Relaxed crystal structures

Fe3Al4Si (C2/c), relaxed in r2SCAN:
{"group": "C2/c", "cell": {"a": 11.466, "b": 6.462, "c": 6.421, "beta": 119.36}, "sites": [["Fe", "4e", 0, 0.7317, 0.25], ["Fe", "8f", 0.2021, 0.3984, 0.5806], ["Al", "8f", 0.0756, 0.3478, 0.1572], ["Al", "8f", 0.1155, 0.0539, 0.5358], ["Si", "4c", 0.25, 0.25, 0]]}

Fe3Al4Si (C2/c), no spin, relaxed in r2SCAN:
{"group": "C2/c", "cell": {"a": 11.276, "b": 6.537, "c": 6.144, "beta": 119.32}, "sites": [["Fe", "4e", 0, 0.7164, 0.25], ["Fe", "8f", 0.1907, 0.4006, 0.594], ["Al", "8f", 0.0811, 0.3336, 0.1672], ["Al", "8f", 0.1202, 0.0519, 0.5336], ["Si", "4c", 0.25, 0.25, 0]]}

Fe3Si5 (I4/mcm), relaxed in r2SCAN:
{"group": "I4/mcm", "cell": {"a": 5.759, "c": 11.295}, "sites": [["Si", "4c", 0, 0, 0], ["Si", "16l", 0.1549, 0.6549, 0.1615], ["Fe", "4a", 0, 0, 0.25], ["Fe", "8h", 0.3539, 0.8539, 0]]}

Fe4Be3Si (I4/mcm), relaxed in PBEsol:
{"group": "I4/mcm", "cell": {"a": 5.452, "c": 10.141}, "sites": [["Be", "4c", 0, 0, 0], ["Fe", "16l", 0.1618, 0.6618, 0.1457], ["Si", "4a", 0, 0, 0.25], ["Be", "8h", 0.3665, 0.8665, 0]]}

WFe4B2P (I4/mcm), relaxed in r2SCAN:
{"group": "I4/mcm", "cell": {"a": 5.771, "c": 10.097}, "sites": [["W", "4c", 0, 0, 0], ["Fe", "16l", 0.1619, 0.6619, 0.1399], ["P", "4a", 0, 0, 0.25], ["B", "8h", 0.3785, 0.8785, 0]]}

ScFe (I4/mcm), relaxed in PBEsol:
{"group": "I4/mcm", "cell": {"a": 6.11, "c": 13.583}, "sites": [["Fe", "4c", 0, 0, 0], ["Sc", "16l", 0.1812, 0.6812, 0.1435], ["Fe", "4a", 0, 0, 0.25], ["Fe", "8h", 0.3776, 0.8776, 0]]}

V4Fe3Si (Fmm2), relaxed in r2SCAN:
{"group": "Fmm2", "cell": {"a": 7.988, "b": 11.968, "c": 8.302}, "sites": [["V", "8c", 0, 0.1471, 0], ["V", "8c", 0, 0.1622, 0.3288], ["V", "16e", 0.1687, 0.1539, 0.6673], ["Fe", "4a", 0, 0, 0.4792], ["Fe", "4a", 0, 0, 0.7504], ["Fe", "8b", 0.25, 0.25, 0.4155], ["Fe", "8d", 0.1448, 0, 0.1835], ["Si", "8d", 0.2254, 0, 0.9217]]}

V4Fe3Si (Fmm2), no spin, relaxed in r2SCAN:
{"group": "Fmm2", "cell": {"a": 7.977, "b": 11.882, "c": 8.23}, "sites": [["V", "8c", 0, 0.147, 0], ["V", "8c", 0, 0.1595, 0.3298], ["V", "16e", 0.1692, 0.1535, 0.6678], ["Fe", "4a", 0, 0, 0.4817], ["Fe", "4a", 0, 0, 0.7521], ["Fe", "8b", 0.25, 0.25, 0.4154], ["Fe", "8d", 0.1444, 0, 0.185], ["Si", "8d", 0.2277, 0, 0.9233]]}

VFe (I4/mcm), relaxed in r2SCAN:
{"group": "I4/mcm", "cell": {"a": 6.105, "c": 10.883}, "sites": [["Fe", "4c", 0, 0, 0], ["V", "16l", 0.1634, 0.6634, 0.1534], ["Fe", "4a", 0, 0, 0.25], ["Fe", "8h", 0.36, 0.86, 0]]}

VFe (I4/mcm), relaxed in PBEsol:
{"group": "I4/mcm", "cell": {"a": 5.857, "c": 11.006}, "sites": [["Fe", "4c", 0, 0, 0], ["V", "16l", 0.1677, 0.6677, 0.1514], ["Fe", "4a", 0, 0, 0.25], ["Fe", "8h", 0.3699, 0.8699, 0]]}

Fe3Si4B (I4/mcm), relaxed in r2SCAN:
{"group": "I4/mcm", "cell": {"a": 5.184, "c": 13.612}, "sites": [["B", "4c", 0, 0, 0], ["Si", "16l", 0.2163, 0.7163, 0.1496], ["Fe", "4a", 0, 0, 0.25], ["Fe", "8h", 0.3523, 0.8523, 0]]}

Fe3Si5 (I4/mcm), no spin, relaxed in r2SCAN:
{"group": "I4/mcm", "cell": {"a": 5.485, "c": 13.396}, "sites": [["Si", "4c", 0, 0, 0], ["Si", "16l", 0.233, 0.733, 0.1531], ["Fe", "4a", 0, 0, 0.25], ["Fe", "8h", 0.3629, 0.8629, 0]]}
